Relaxed structures: amorphous Co60B28P12

A learned potential made each cell by melting and quenching, and DFT then relaxed it at 0 K.

A cell of the glass, with its volume free (28 B, 60 Co and 12 P atoms), relaxed in r2SCAN:
100
Lattice="9.7546 0 0 0 9.7546 0 0 0 9.7546" pbc="T T T"
Co 6.61 3.842 0.022
Co 3.13 2.901 0.081
Co 6.904 8.374 0.06
B 5.032 9.491 0.092
B 8.253 2.508 0.429
Co 0.588 3.133 0.4
Co 0.136 5.774 0.542
Co 1.795 7.977 0.57
Co 4.463 7.716 0.74
B 8.264 7.066 0.819
P 4.859 1.869 0.894
P 2.155 4.752 0.92
P 1.066 0.388 1.094
B 7.648 0.218 1.3
Co 3.251 0.284 1.313
Co 6.255 5.951 1.363
Co 9.293 8.68 1.696
Co 4.704 3.889 1.825
Co 8.471 4.051 1.861
Co 5.763 9.693 1.904
Co 9.172 1.512 1.982
Co 6.735 2.236 2.01
Co 2.898 6.272 2.226
B 0.808 7.02 2.154
B 8.796 6.375 2.308
B 6.55 4.247 2.441
Co 7.178 7.717 2.553
Co 2.417 3.631 2.691
P 4.944 7.55 2.798
Co 1.692 8.609 2.935
Co 1.73 1.236 3.075
P 0.384 3.089 3.083
Co 0.511 5.315 3.165
Co 4.281 1.652 3.265
Co 7.788 0.058 3.396
B 0.145 0.002 3.621
Co 5.001 5.565 3.62
B 3.349 9.668 3.624
B 6.2 1.275 3.738
Co 7.637 5.396 3.759
B 4 3.614 3.852
B 3.051 5.18 3.937
Co 9.196 7.601 4
Co 8.188 2.402 4.054
Co 5.983 3.316 4.187
Co 5.353 9.178 4.239
Co 3.406 7.532 4.387
B 0.466 1.506 4.694
B 1.312 7.699 4.658
Co 2.489 2.401 4.966
Co 0.19 3.602 5.211
P 9.356 5.691 5.233
P 7.32 8.464 5.19
B 4.472 2.523 5.251
Co 1.827 5.756 5.285
Co 2.042 9.536 5.285
P 6.099 5.228 5.437
Co 9.177 9.753 5.504
Co 6.888 0.972 5.598
Co 4.002 4.423 5.739
Co 5.428 7.271 5.9
Co 4.28 0.738 5.985
B 8.686 2.008 6.025
Co 7.655 3.844 6.142
B 2.285 7.492 6.069
B 3.8 8.399 6.238
Co 7.692 6.554 6.314
P 1.786 4.023 6.509
Co 0.293 7.516 6.483
Co 0.837 1.68 6.687
B 2.622 0.662 7.049
Co 5.464 2.778 7.009
B 7.307 2.082 7.209
Co 3.487 6.365 7.263
Co 3.052 2.607 7.35
Co 9.543 5.03 7.426
Co 7.6 8.891 7.43
P 5.936 0.551 7.465
Co 5.797 5.224 7.613
P 0.116 9.545 7.598
B 6.463 7.226 7.789
Co 2.212 8.503 7.755
B 4.146 4.168 8.033
B 7.625 4.372 8.037
Co 4.837 8.364 8.064
Co 8.797 2.733 8.219
B 1.177 2.831 8.318
P 1.172 6.594 8.392
Co 2.054 4.642 8.534
Co 4.192 1.007 8.629
Co 1.722 0.956 8.869
Co 7.667 6.102 8.965
B 3.224 7.199 9.05
Co 9.35 7.912 9.073
B 5.668 6.621 9.226
B 3.333 9.026 9.338
Co 6.659 1.203 9.441
Co 8.971 0.521 9.495
B 8.636 4.27 9.544
Co 4.161 5.364 9.673

A cell of the glass, with its volume free (28 B, 60 Co and 12 P atoms), relaxed in r2SCAN:
100
Lattice="9.7328 0 0 0 9.7328 0 0 0 9.7328" pbc="T T T"
Co 5.387 6.057 0.007
Co 1.681 7.373 0.305
Co 4.037 8.209 0.348
B 9.442 1.743 0.418
B 3.369 6.199 0.384
Co 1.322 4.275 0.469
B 4.273 2.343 0.552
P 2.121 9.551 0.724
Co 5.903 1.137 0.83
Co 6.428 8.217 0.822
Co 5.786 3.742 0.887
Co 8.901 7.34 0.853
B 0.516 5.93 1.123
P 7.112 6.064 1.298
B 4.218 5.044 1.387
Co 8.737 3.756 1.584
B 8.087 8.969 1.697
Co 3.549 1.022 1.832
Co 8.15 1.223 1.892
B 4.921 9.226 1.904
Co 0.349 9.344 1.949
Co 0.867 2.078 2.002
Co 3.206 3.467 1.981
B 6.744 2.712 2.232
Co 2.377 5.909 2.18
B 0.876 7.448 2.21
Co 4.88 6.742 2.329
B 6.576 9.489 2.441
Co 2.818 8.396 2.551
P 1.091 4.136 2.691
Co 6.959 4.75 3.016
Co 9.592 5.972 3.032
B 4.069 5.021 3.123
Co 7.406 7.4 3.075
Co 5.635 1.364 3.389
P 9.486 0.976 3.676
Co 1.93 0.748 3.77
P 3.604 2.259 3.768
Co 5.161 8.676 3.83
Co 7.842 2.525 3.863
B 5.968 3.278 3.971
B 8.71 4.28 3.953
Co 0.067 8.405 4.204
Co 7.598 9.645 4.237
Co 2.626 4.337 4.315
B 8.009 5.891 4.295
Co 0.481 2.973 4.446
Co 3.428 6.771 4.394
P 1.291 6.698 4.696
P 5.887 6.83 4.693
P 3.2 9.085 4.724
Co 5.048 4.906 4.8
P 5.674 0.382 5.414
Co 7.241 4.214 5.484
Co 9.556 5.272 5.462
Co 7.759 7.387 5.637
Co 2.611 2.379 5.721
Co 5.148 2.492 5.65
Co 8.832 1.447 5.8
B 8.908 9.134 5.869
B 1.305 3.944 5.966
Co 1.195 0.203 6.07
B 4.092 6.182 6.182
B 0.739 2.303 6.433
Co 5.182 8.151 6.403
Co 2.08 5.682 6.521
Co 2.705 7.99 6.463
Co 3.804 0.449 6.66
Co 0.235 7.568 6.688
P 7.136 2.329 6.821
Co 3.999 4.245 6.928
Co 7.281 9.691 6.864
P 8.235 5.696 7.117
Co 6.059 5.976 7.084
Co 8.964 3.604 7.261
B 3.577 2.328 7.504
B 2.046 1.406 7.558
B 9.285 9.279 7.668
Co 1.716 3.512 7.873
B 1.677 7.086 8.024
B 3.885 8.65 7.98
Co 3.701 6.585 8.109
Co 0.06 1.486 8.162
Co 5.393 2.318 8.304
Co 7.774 7.58 8.277
Co 1.616 9.195 8.318
P 5.742 4.372 8.427
B 5.577 7.492 8.373
B 6.956 1.069 8.517
Co 5.687 9.37 8.584
B 2.199 5.41 8.686
Co 0.196 5.797 8.658
B 0.061 7.926 8.803
Co 3.717 0.755 9.08
B 9.559 3.488 9.189
Co 7.682 4.991 9.23
Co 3.67 4.075 9.334
Co 7.76 2.559 9.392
Co 8.316 9.686 9.468
Co 1.895 1.965 9.679

A cell of the glass, with its volume free (28 B, 60 Co and 12 P atoms), relaxed in r2SCAN:
100
Lattice="9.7607 0 0 0 9.7607 0 0 0 9.7607" pbc="T T T"
B 8.347 8.897 0.043
Co 6.589 3.937 0.079
B 8.734 4.451 0.149
Co 2.914 2.311 0.15
P 1.152 6.736 0.392
B 8.329 2.693 0.516
Co 1.897 4.614 0.469
Co 6.38 8.389 0.499
P 1.749 0.403 0.672
Co 4.621 0.518 0.651
Co 9.375 0.829 0.767
Co 8.738 6.948 0.758
Co 4.217 4.148 1.084
Co 5.401 6.317 1.426
B 9.728 3.812 1.523
P 4.3 8.316 1.545
Co 2.912 6.542 1.588
Co 5.924 2.409 1.862
Co 7.892 4.936 1.939
B 7.173 6.999 1.961
Co 8.162 8.934 2.037
P 6.409 0.372 2.147
Co 1.213 2.221 2.092
B 5.871 4.484 2.103
Co 0.79 8.359 2.11
P 3.686 2.187 2.199
Co 0.568 5.663 2.322
Co 2.944 0.04 2.476
Co 8.427 2.491 2.531
B 4.261 5.334 2.83
Co 2.422 4.263 2.914
P 9.542 0.587 2.977
Co 6.199 8.218 3.226
B 6.841 3.689 3.283
B 0.35 3.801 3.316
Co 8.601 6.937 3.343
B 2.296 8.132 3.423
B 2.264 6.33 3.533
Co 4.106 7.329 3.551
Co 4.786 3.499 3.74
Co 6.278 5.777 3.781
Co 4.965 0.764 3.9
B 0.754 7.442 4.022
Co 2.707 1.97 4.144
Co 7.644 0.149 4.257
Co 8.403 4.319 4.299
B 3.347 9.29 4.425
Co 1.236 9.515 4.448
Co 0.081 2.092 4.614
Co 6.859 2.334 4.715
B 1.642 3.586 4.753
Co 3.476 5.269 4.826
Co 0.906 5.513 4.758
B 7.307 7.795 4.851
B 7.973 6.118 5.018
B 4.975 6.503 5.179
B 4.927 2.237 5.391
Co 2.518 7.471 5.444
Co 4.919 8.527 5.572
Co 9.272 7.604 5.693
Co 5.638 4.416 5.825
P 9.177 0.159 5.909
B 5.827 0.71 5.851
B 1.747 2.149 5.871
Co 3.491 0.793 6.065
P 8.401 3.083 6.077
Co 3.447 3.359 6.218
Co 6.539 6.618 6.367
B 2.36 5.491 6.494
Co 7.143 9.031 6.465
Co 8.544 5.222 6.638
Co 1.023 4.022 6.677
B 0.69 6.023 6.757
Co 1.212 9.082 6.926
Co 4.187 6.274 7.048
Co 0.187 1.828 7.13
Co 6.032 2.384 7.119
P 3.405 8.55 7.259
B 6.559 4.659 7.623
B 0.201 7.521 7.615
Co 5.206 0.115 7.875
P 2.214 2.544 7.872
B 5.919 7.912 7.882
Co 8.804 0 8.064
Co 2.084 6.882 8.07
Co 8.151 3.355 8.173
Co 4.687 4.099 8.209
Co 8.048 7.409 8.219
Co 2.596 0.384 8.453
B 7.01 9.183 8.506
B 7.85 5.385 8.653
Co 0.051 5.607 8.664
B 8.898 1.692 8.844
Co 5.986 6.159 8.824
P 5.076 2.207 9.166
Co 4.192 7.832 9.168
P 3.755 5.706 9.303
Co 0.601 8.594 9.319
Co 0.511 3.009 9.427
Co 7.015 1.15 9.609

A cell of the glass, with its volume free (28 B, 60 Co and 12 P atoms), relaxed in r2SCAN:
100
Lattice="9.7575 0 0 0 9.7575 0 0 0 9.7575" pbc="T T T"
Co 7.515 0.78 0.051
Co 5.771 7.11 0.088
B 5.988 3.806 0.383
B 0.723 5.851 0.573
Co 2.96 6.975 0.582
P 7.309 8.443 0.822
B 4.416 8.397 0.853
Co 4.221 2.833 0.991
B 1.078 3.109 1.015
Co 7.89 3.084 1.047
Co 2.268 4.731 1.104
Co 4.655 5.223 1.078
Co 8.605 6.652 1.16
Co 2.188 1.452 1.438
P 6.131 1.796 1.492
P 6.96 5.194 1.515
P 1.56 8.886 1.454
Co 9.179 9.371 1.454
Co 4.397 0.408 1.705
Co 9.658 4.549 1.91
B 4.567 6.994 1.984
Co 1.002 6.856 2.303
Co 0.048 2.017 2.357
B 3.758 4.084 2.49
Co 6.592 7.122 2.496
B 3.273 5.868 2.616
Co 6.827 9.753 2.58
Co 5.795 3.638 2.687
B 5.097 8.518 2.69
Co 3.042 8.163 2.965
Co 1.892 3.641 3.191
B 3.097 0.405 3.299
B 8.809 0.48 3.337
Co 1.034 9.677 3.352
B 1.844 1.7 3.545
Co 3.896 2.193 3.513
Co 7.684 2.297 3.472
Co 7.747 4.946 3.509
Co 8.671 8.126 3.656
P 9.501 3.785 3.903
Co 4.744 6.912 4.147
B 5.893 1.686 4.218
B 5.964 5.326 4.21
Co 4.052 4.508 4.391
Co 2.139 6.003 4.365
Co 4.955 9.711 4.382
P 0.979 7.79 4.542
P 6.584 8.075 4.517
Co 7.582 0.334 4.938
Co 9.674 1.786 4.891
Co 9.52 5.943 4.862
Co 6.282 3.515 5.014
Co 2.532 0.724 5.25
P 2.985 2.815 5.47
Co 1.119 3.897 5.549
B 7.8 2.257 5.649
B 7.547 5.105 5.574
Co 0.149 9.407 5.703
P 3.597 6.21 5.876
Co 2.72 8.12 6.034
Co 7.773 7.091 6.111
Co 5.559 5.482 6.219
Co 5.955 1.517 6.376
B 1.262 5.565 6.438
P 4.299 9.655 6.499
B 9.299 3.033 6.705
Co 6.538 8.998 6.821
B 5.16 3.283 6.965
Co 3.227 4.342 7.041
Co 0.374 7.307 6.991
Co 1.22 1.961 7.063
Co 7.307 3.45 7.203
Co 9.154 5.057 7.153
B 8.698 8.839 7.219
Co 8.539 1.154 7.346
Co 3.715 1.785 7.424
B 7.186 5.481 7.35
B 1.12 3.931 7.569
P 5.984 7.16 7.712
Co 0.888 9.55 7.928
Co 3.938 6.569 7.969
B 6.685 0.738 8.06
P 2.248 7.858 8.136
Co 5.307 4.593 8.462
Co 1.624 5.682 8.503
Co 8.005 7.536 8.58
B 2.087 1.183 8.705
Co 5.702 2.241 8.838
B 8.232 2.729 8.834
Co 5.108 9.484 8.877
B 9.325 6.057 8.965
B 9.034 9.382 9.03
Co 2.291 3.091 9.077
B 3.461 4.951 9.189
Co 7.609 4.96 9.203
Co 0.031 4.004 9.321
B 3.715 1.405 9.483
Co 0.122 1.568 9.584
Co 0.577 7.78 9.601
Co 2.823 9.353 9.615
